Relaxed structures from a DFT study of Ti(HF)(NH)F2 adsorbed on N/Ti-terminated TiN(100)

They can include metastable forms and reference structures, such as a clean host or a free molecule. Learned potentials proposed many of the starting structures, and made any amorphous part.

A slab (F3H2N49Ti49), relaxed in rev-vdW-DF2 with the first 48 atoms held:
103
Lattice="10.7848 0 0 -4.148 9.9552 0 0 0 25" pbc="T T F"
N 0.01 0 6
Ti 2.084 0.415 6
N 4.158 0.83 6
Ti 6.232 1.244 6
N 8.306 1.659 6
Ti -0.405 2.074 6
N 1.669 2.489 6
Ti 3.743 2.904 6
N 5.817 3.318 6
Ti 7.891 3.733 6
N -0.82 4.148 6
Ti 1.254 4.563 6
N 3.328 4.978 6
Ti 5.402 5.392 6
N 7.476 5.807 6
Ti -1.234 6.222 6
N 0.84 6.637 6
Ti 2.914 7.052 6
N 4.988 7.466 6
Ti 7.062 7.881 6
N -1.649 8.296 6
Ti 0.425 8.711 6
N 2.499 9.126 6
Ti 4.573 9.54 6
Ti 0.01 0 8.115
N 2.084 0.415 8.115
Ti 4.158 0.83 8.115
N 6.232 1.244 8.115
Ti 8.306 1.659 8.115
N -0.405 2.074 8.115
Ti 1.669 2.489 8.115
N 3.743 2.904 8.115
Ti 5.817 3.318 8.115
N 7.891 3.733 8.115
Ti -0.82 4.148 8.115
N 1.254 4.563 8.115
Ti 3.328 4.978 8.115
N 5.402 5.392 8.115
Ti 7.476 5.807 8.115
N -1.234 6.222 8.115
Ti 0.84 6.637 8.115
N 2.914 7.052 8.115
Ti 4.988 7.466 8.115
N 7.062 7.881 8.115
Ti -1.649 8.296 8.115
N 0.425 8.711 8.115
Ti 2.499 9.126 8.115
N 4.573 9.54 8.115
N 0.01 0 10.239
Ti 2.091 0.432 10.225
N 4.156 0.839 10.247
Ti 6.213 1.265 10.223
N 8.306 1.659 10.239
Ti -0.387 2.078 10.225
Ti 7.871 3.724 10.223
N -0.819 4.148 10.24
Ti 1.283 4.546 10.22
Ti 5.386 5.369 10.22
N 7.475 5.806 10.239
Ti -1.226 6.221 10.208
N 0.841 6.633 10.239
Ti 2.917 7.015 10.23
N 4.989 7.466 10.239
Ti 7.064 7.883 10.211
N -1.649 8.297 10.236
Ti 0.422 8.723 10.216
N 2.501 9.123 10.237
Ti 4.571 9.548 10.207
N 1.669 2.488 10.258
N 5.812 3.318 10.257
N 3.328 4.979 10.253
Ti 3.735 2.926 10.352
Ti 8.321 1.646 12.226
Ti -0.839 4.159 12.225
Ti 7.486 5.825 12.224
Ti 0.82 6.645 12.226
Ti 5.006 7.478 12.226
Ti -1.662 8.284 12.224
Ti 2.519 9.113 12.219
Ti -4.141 9.939 12.229
Ti 4.172 0.737 12.27
Ti 1.581 2.466 12.337
Ti 5.897 3.337 12.312
N 1.218 4.572 12.326
N 5.433 5.413 12.335
N 2.083 0.395 12.362
N 6.242 1.23 12.358
N -0.426 2.066 12.375
N 3.738 2.911 12.449
N 7.902 3.736 12.38
Ti 3.313 5.07 12.403
N -1.236 6.222 12.377
N 2.909 7.088 12.381
N 7.063 7.88 12.38
N 0.425 8.698 12.372
N 4.576 9.538 12.376
Ti 3.589 3.159 14.366
F 1.823 2.413 14.503
N 3.349 4.929 14.485
F 5.619 2.975 14.619
F 4.473 0.956 14.704
H 5.258 1.608 14.699
H 3.202 5.741 15.088

A slab (F3H2N49Ti49), relaxed in rev-vdW-DF2 with the first 48 atoms held:
103
Lattice="10.7848 0 0 -4.148 9.9552 0 0 0 25" pbc="T T F"
N 0.01 0 6
Ti 2.084 0.415 6
N 4.158 0.83 6
Ti 6.232 1.244 6
N 8.306 1.659 6
Ti -0.405 2.074 6
N 1.669 2.489 6
Ti 3.743 2.904 6
N 5.817 3.318 6
Ti 7.891 3.733 6
N -0.82 4.148 6
Ti 1.254 4.563 6
N 3.328 4.978 6
Ti 5.402 5.392 6
N 7.476 5.807 6
Ti -1.234 6.222 6
N 0.84 6.637 6
Ti 2.914 7.052 6
N 4.988 7.466 6
Ti 7.062 7.881 6
N -1.649 8.296 6
Ti 0.425 8.711 6
N 2.499 9.126 6
Ti 4.573 9.54 6
Ti 0.01 0 8.115
N 2.084 0.415 8.115
Ti 4.158 0.83 8.115
N 6.232 1.244 8.115
Ti 8.306 1.659 8.115
N -0.405 2.074 8.115
Ti 1.669 2.489 8.115
N 3.743 2.904 8.115
Ti 5.817 3.318 8.115
N 7.891 3.733 8.115
Ti -0.82 4.148 8.115
N 1.254 4.563 8.115
Ti 3.328 4.978 8.115
N 5.402 5.392 8.115
Ti 7.476 5.807 8.115
N -1.234 6.222 8.115
Ti 0.84 6.637 8.115
N 2.914 7.052 8.115
Ti 4.988 7.466 8.115
N 7.062 7.881 8.115
Ti -1.649 8.296 8.115
N 0.425 8.711 8.115
Ti 2.499 9.126 8.115
N 4.573 9.54 8.115
N 0.009 -0.001 10.236
Ti 2.087 0.407 10.208
N 4.158 0.829 10.241
Ti 6.236 1.227 10.226
N 8.306 1.659 10.239
Ti -0.406 2.071 10.211
N 1.669 2.49 10.239
Ti 3.744 2.926 10.223
N 5.817 3.318 10.239
Ti 7.883 3.732 10.207
N -0.819 4.147 10.239
Ti 1.27 4.587 10.22
Ti 5.375 5.402 10.224
N 7.48 5.807 10.237
Ti -1.199 6.233 10.23
N 4.978 7.465 10.247
Ti 7.05 7.879 10.216
N -1.645 8.296 10.239
Ti 0.451 8.691 10.22
Ti 4.56 9.528 10.225
N 3.327 4.982 10.257
N 0.838 6.637 10.252
N 2.499 9.126 10.258
Ti 2.89 7.05 10.351
Ti 0.016 0.017 12.224
Ti 4.14 0.843 12.225
Ti 8.32 1.668 12.229
Ti 1.657 2.472 12.224
Ti 5.835 3.31 12.226
Ti -0.823 4.127 12.227
Ti 7.496 5.794 12.219
Ti -1.665 8.312 12.226
N 1.247 4.527 12.335
Ti 3.342 4.896 12.313
Ti 5.078 7.488 12.268
N 0.402 8.741 12.326
Ti 2.486 9.216 12.338
N 2.083 0.417 12.377
N 6.231 1.267 12.376
N -0.403 2.073 12.38
N 3.745 2.892 12.379
N 7.895 3.731 12.376
N 5.419 5.389 12.359
N -1.27 6.212 12.381
Ti 0.748 6.617 12.402
N 2.906 7.053 12.449
N 7.073 7.886 12.372
N 4.591 9.549 12.362
Ti 2.62 7.092 14.365
N 0.892 6.639 14.484
F 2.633 9.009 14.504
F 3.564 5.283 14.611
H 4.69 6.144 14.694
F 4.986 7.12 14.712
H 0.086 6.467 15.088

A slab (F3H2N49Ti49), relaxed in rev-vdW-DF2 with the first 48 atoms held:
103
Lattice="10.7848 0 0 -4.148 9.9552 0 0 0 25" pbc="T T F"
N 0.01 0 6
Ti 2.084 0.415 6
N 4.158 0.83 6
Ti 6.232 1.244 6
N 8.306 1.659 6
Ti -0.405 2.074 6
N 1.669 2.489 6
Ti 3.743 2.904 6
N 5.817 3.318 6
Ti 7.891 3.733 6
N -0.82 4.148 6
Ti 1.254 4.563 6
N 3.328 4.978 6
Ti 5.402 5.392 6
N 7.476 5.807 6
Ti -1.234 6.222 6
N 0.84 6.637 6
Ti 2.914 7.052 6
N 4.988 7.466 6
Ti 7.062 7.881 6
N -1.649 8.296 6
Ti 0.425 8.711 6
N 2.499 9.126 6
Ti 4.573 9.54 6
Ti 0.01 0 8.115
N 2.084 0.415 8.115
Ti 4.158 0.83 8.115
N 6.232 1.244 8.115
Ti 8.306 1.659 8.115
N -0.405 2.074 8.115
Ti 1.669 2.489 8.115
N 3.743 2.904 8.115
Ti 5.817 3.318 8.115
N 7.891 3.733 8.115
Ti -0.82 4.148 8.115
N 1.254 4.563 8.115
Ti 3.328 4.978 8.115
N 5.402 5.392 8.115
Ti 7.476 5.807 8.115
N -1.234 6.222 8.115
Ti 0.84 6.637 8.115
N 2.914 7.052 8.115
Ti 4.988 7.466 8.115
N 7.062 7.881 8.115
Ti -1.649 8.296 8.115
N 0.425 8.711 8.115
Ti 2.499 9.126 8.115
N 4.573 9.54 8.115
Ti 2.058 0.434 10.22
N 4.154 0.829 10.239
Ti 6.244 1.246 10.216
N 8.315 1.661 10.247
Ti 3.707 2.893 10.23
N 5.814 3.319 10.237
Ti 7.918 3.724 10.223
Ti 1.239 4.538 10.22
N 3.327 4.978 10.239
Ti 5.41 5.394 10.207
N 7.476 5.807 10.239
Ti -1.235 6.2 10.223
N 0.839 6.635 10.239
Ti 2.915 7.054 10.211
N 4.988 7.467 10.239
Ti 7.058 7.899 10.226
N -1.649 8.296 10.241
Ti 0.421 8.718 10.208
N 2.5 9.126 10.236
Ti 4.586 9.553 10.225
N 0.01 -0.001 10.258
N 1.671 2.489 10.253
N -0.818 4.143 10.257
Ti -0.381 2.075 10.352
Ti 4.173 0.814 12.226
Ti 5.797 3.332 12.219
Ti 3.332 4.998 12.227
Ti 7.459 5.816 12.226
Ti 0.852 6.653 12.224
Ti 4.973 7.457 12.229
Ti -1.632 8.282 12.225
Ti 2.492 9.108 12.224
N 2.106 0.385 12.326
Ti 8.215 1.637 12.27
Ti -0.833 4.229 12.312
N 1.262 4.598 12.335
Ti 6.66 9.865 12.337
N 6.22 1.24 12.371
N -0.396 2.073 12.449
Ti 1.76 2.509 12.403
N 3.779 2.914 12.381
N 7.875 3.737 12.358
N 5.399 5.395 12.376
N -1.236 6.233 12.379
N 2.911 7.053 12.38
N 7.062 7.858 12.375
N 0.425 8.709 12.377
N 4.555 9.531 12.363
Ti -0.109 2.031 14.365
F 10.662 0.115 14.505
N 1.618 2.486 14.485
F -1.063 3.831 14.62
F 8.299 1.995 14.694
H 8.598 2.97 14.689
H 2.424 2.65 15.091

A slab (F3H2N49Ti49), relaxed in rev-vdW-DF2 with the first 48 atoms held:
103
Lattice="10.7848 0 0 -4.148 9.9552 0 0 0 25" pbc="T T F"
N 0.01 0 6
Ti 2.084 0.415 6
N 4.158 0.83 6
Ti 6.232 1.244 6
N 8.306 1.659 6
Ti -0.405 2.074 6
N 1.669 2.489 6
Ti 3.743 2.904 6
N 5.817 3.318 6
Ti 7.891 3.733 6
N -0.82 4.148 6
Ti 1.254 4.563 6
N 3.328 4.978 6
Ti 5.402 5.392 6
N 7.476 5.807 6
Ti -1.234 6.222 6
N 0.84 6.637 6
Ti 2.914 7.052 6
N 4.988 7.466 6
Ti 7.062 7.881 6
N -1.649 8.296 6
Ti 0.425 8.711 6
N 2.499 9.126 6
Ti 4.573 9.54 6
Ti 0.01 0 8.115
N 2.084 0.415 8.115
Ti 4.158 0.83 8.115
N 6.232 1.244 8.115
Ti 8.306 1.659 8.115
N -0.405 2.074 8.115
Ti 1.669 2.489 8.115
N 3.743 2.904 8.115
Ti 5.817 3.318 8.115
N 7.891 3.733 8.115
Ti -0.82 4.148 8.115
N 1.254 4.563 8.115
Ti 3.328 4.978 8.115
N 5.402 5.392 8.115
Ti 7.476 5.807 8.115
N -1.234 6.222 8.115
Ti 0.84 6.637 8.115
N 2.914 7.052 8.115
Ti 4.988 7.466 8.115
N 7.062 7.881 8.115
Ti -1.649 8.296 8.115
N 0.425 8.711 8.115
Ti 2.499 9.126 8.115
N 4.573 9.54 8.115
N 0.012 0.001 10.241
Ti 2.118 0.4 10.229
N 4.158 0.827 10.247
Ti 6.21 1.221 10.229
N 8.303 1.658 10.24
Ti -0.398 2.071 10.209
N 1.67 2.487 10.239
Ti 3.746 2.875 10.224
N 5.817 3.317 10.239
Ti 7.893 3.734 10.211
N -0.82 4.149 10.238
Ti 1.252 4.582 10.221
N 3.329 4.977 10.239
Ti 5.398 5.398 10.208
N 7.478 5.808 10.239
Ti -1.221 6.242 10.223
Ti 2.888 7.072 10.222
N 4.987 7.467 10.239
Ti 7.082 7.887 10.223
Ti 4.551 9.533 10.223
N 0.84 6.638 10.253
N -1.648 8.297 10.255
Ti 0.425 8.717 10.34
N 2.498 9.126 10.255
Ti -0.005 0.012 12.226
Ti 8.312 1.676 12.226
Ti 1.65 2.501 12.223
Ti 5.831 3.333 12.223
Ti -0.835 4.136 12.226
Ti 3.347 4.97 12.223
Ti 7.472 5.791 12.226
Ti 5.002 7.454 12.226
N -1.248 6.2 12.346
Ti 0.858 6.537 12.337
N 2.934 7.038 12.342
Ti -1.738 8.276 12.34
Ti 2.587 9.143 12.34
N 2.063 0.428 12.357
Ti 4.142 0.915 12.375
N 6.246 1.267 12.36
N -0.409 2.075 12.376
N 3.741 2.932 12.37
N 7.891 3.733 12.38
N 1.257 4.539 12.371
N 5.405 5.391 12.376
N 7.042 7.875 12.373
N 0.425 8.707 12.39
N 4.593 9.547 12.373
Ti 0.433 8.665 14.276
F 0.815 6.761 14.462
F -1.472 8.322 14.466
F 2.322 9.086 14.466
N 4.181 0.705 14.576
H 3.282 0.944 15.003
H 4.911 1.275 15.011

A slab (F3H2N49Ti49), relaxed in rev-vdW-DF2 with the first 48 atoms held:
103
Lattice="10.7848 0 0 -4.148 9.9552 0 0 0 25" pbc="T T F"
N 0.01 0 6
Ti 2.084 0.415 6
N 4.158 0.83 6
Ti 6.232 1.244 6
N 8.306 1.659 6
Ti -0.405 2.074 6
N 1.669 2.489 6
Ti 3.743 2.904 6
N 5.817 3.318 6
Ti 7.891 3.733 6
N -0.82 4.148 6
Ti 1.254 4.563 6
N 3.328 4.978 6
Ti 5.402 5.392 6
N 7.476 5.807 6
Ti -1.234 6.222 6
N 0.84 6.637 6
Ti 2.914 7.052 6
N 4.988 7.466 6
Ti 7.062 7.881 6
N -1.649 8.296 6
Ti 0.425 8.711 6
N 2.499 9.126 6
Ti 4.573 9.54 6
Ti 0.01 0 8.115
N 2.084 0.415 8.115
Ti 4.158 0.83 8.115
N 6.232 1.244 8.115
Ti 8.306 1.659 8.115
N -0.405 2.074 8.115
Ti 1.669 2.489 8.115
N 3.743 2.904 8.115
Ti 5.817 3.318 8.115
N 7.891 3.733 8.115
Ti -0.82 4.148 8.115
N 1.254 4.563 8.115
Ti 3.328 4.978 8.115
N 5.402 5.392 8.115
Ti 7.476 5.807 8.115
N -1.234 6.222 8.115
Ti 0.84 6.637 8.115
N 2.914 7.052 8.115
Ti 4.988 7.466 8.115
N 7.062 7.881 8.115
Ti -1.649 8.296 8.115
N 0.425 8.711 8.115
Ti 2.499 9.126 8.115
N 4.573 9.54 8.115
Ti 2.086 0.394 10.223
N 4.158 0.828 10.239
Ti 6.232 1.243 10.211
N 8.306 1.662 10.24
Ti -0.406 2.097 10.224
N 1.668 2.49 10.239
Ti 3.736 2.906 10.208
N 5.819 3.319 10.239
Ti 7.904 3.762 10.229
Ti 1.226 4.579 10.222
N 3.329 4.977 10.239
Ti 5.43 5.401 10.224
N 7.479 5.808 10.247
Ti 2.895 7.046 10.221
N 4.99 7.466 10.239
Ti 7.089 7.856 10.229
Ti 0.411 8.691 10.223
N 2.498 9.125 10.238
Ti 4.579 9.536 10.209
N -4.138 9.953 10.241
N -0.82 4.149 10.255
Ti -1.24 6.22 10.34
N 0.838 6.636 10.253
N -1.65 8.295 10.255
Ti 10.778 0.009 12.226
Ti 4.171 0.84 12.226
Ti 8.293 1.648 12.227
Ti 1.687 2.481 12.226
Ti 5.809 3.3 12.224
Ti 3.343 4.963 12.223
Ti 4.969 7.48 12.223
Ti 2.504 9.144 12.226
Ti -0.802 4.059 12.34
N 1.275 4.55 12.342
Ti 0.938 6.658 12.337
Ti -1.664 8.386 12.34
N 0.44 8.732 12.346
N 2.083 0.435 12.373
N 6.231 1.245 12.38
N -0.403 2.053 12.373
N 3.746 2.902 12.376
N 7.875 3.711 12.361
N 5.375 5.384 12.371
Ti 7.391 5.789 12.375
N -1.231 6.223 12.39
N 2.937 7.059 12.371
N 7.041 7.895 12.357
N 4.57 9.543 12.376
Ti -1.189 6.23 14.276
F -0.851 4.325 14.467
F 0.716 6.612 14.462
F -1.605 8.12 14.465
N 7.6 5.836 14.576
H 7.354 4.944 15.011
H 7.034 6.574 15.004
